Relaxed structures from a DFT study of gaseous SeBr3; name: selenium tribromide

They can include metastable forms and fragments. An ion may have rearranged or come apart. Learned potentials proposed many of the starting structures.

The neutral form of SeBr3 (3 Br and 1 Se atoms, doublet), relaxed in ωB97X-D3(BJ):
4
pbc="F F F"
Se 0.4 0.22 -0.329
Br 1.316 1.007 1.779
Br -1.79 0.568 0.191
Br 0.074 -1.795 -1.641

The cation of SeBr3 (3 Br and 1 Se atoms, charge +1, singlet), relaxed in ωB97X-D3(BJ):
4
pbc="F F F"
Se 0.398 0.524 -0.356
Br 1.089 -0.009 1.722
Br -1.783 0.983 -0.016
Br 0.296 -1.497 -1.35

The anion of SeBr3 (3 Br and 1 Se atoms, charge -1, singlet), relaxed in ωB97X-D3(BJ):
4
pbc="F F F"
Se 0.452 -0.227 -0.009
Br 1.437 1.347 1.775
Br -1.616 0.809 0.03
Br -0.273 -1.929 -1.796
